Relaxed structures from a DFT study of the aqueous cleavage of the Si-O bond of Si(OH)F2-OSiH3 (a cluster model of SiO2) by HF2⁻; no further explicit waters

They can include metastable forms and fragments. Learned potentials proposed many of the starting structures.

The reactants' complex (4 F, 5 H, 2 O and 2 Si atoms, charge -1, singlet), relaxed in B3LYP-D4 in a continuum of water:
13
pbc="F F F"
O 1.061 -1.713 -0.448
Si 1.498 -0.516 0.509
F 1.374 -0.918 2.057
F 3.068 -0.279 0.302
O 0.737 0.874 0.312
Si -0.342 1.9 -0.409
F -1.357 -2.13 -0.743
F -2.29 -0.622 0.77
H 0.066 -1.92 -0.6
H -1.049 1.195 -1.5
H 0.426 3.04 -0.96
H -1.293 2.382 0.614
H -1.899 -1.293 0.096

The products' complex (4 F, 5 H, 2 O and 2 Si atoms, charge -1, singlet), relaxed in B3LYP-D4 in a continuum of water:
13
pbc="F F F"
O -0.969 -1.18 -0.01
Si -0.475 -1.027 1.577
F -1 0.198 2.527
F 0.584 -2.075 2.254
O -0.098 0.449 -1.966
Si 1.018 1.607 -1.595
F 0.809 -0.069 1.053
F -1.761 -1.989 2.117
H -1.776 -1.696 -0.149
H 2.338 1.031 -1.236
H 1.175 2.414 -2.83
H 0.562 2.497 -0.496
H -0.406 -0.16 -1.246

An intermediate (4 F, 5 H, 2 O and 2 Si atoms, charge -1, singlet), relaxed in B3LYP-D4 in a continuum of water:
13
pbc="F F F"
O -1.366 1.114 0.263
Si 0.097 0.417 0.737
F -0.738 -1.043 1.083
F 0.84 1.903 0.454
O 1.101 -0.347 -0.337
Si 1.248 -1.889 -0.899
F 0.57 0.482 2.307
F -1.893 3.402 -0.473
H -2.14 0.531 0.303
H 1.561 -2.839 0.197
H 2.369 -1.888 -1.869
H 0.012 -2.33 -1.592
H -1.662 2.486 -0.175
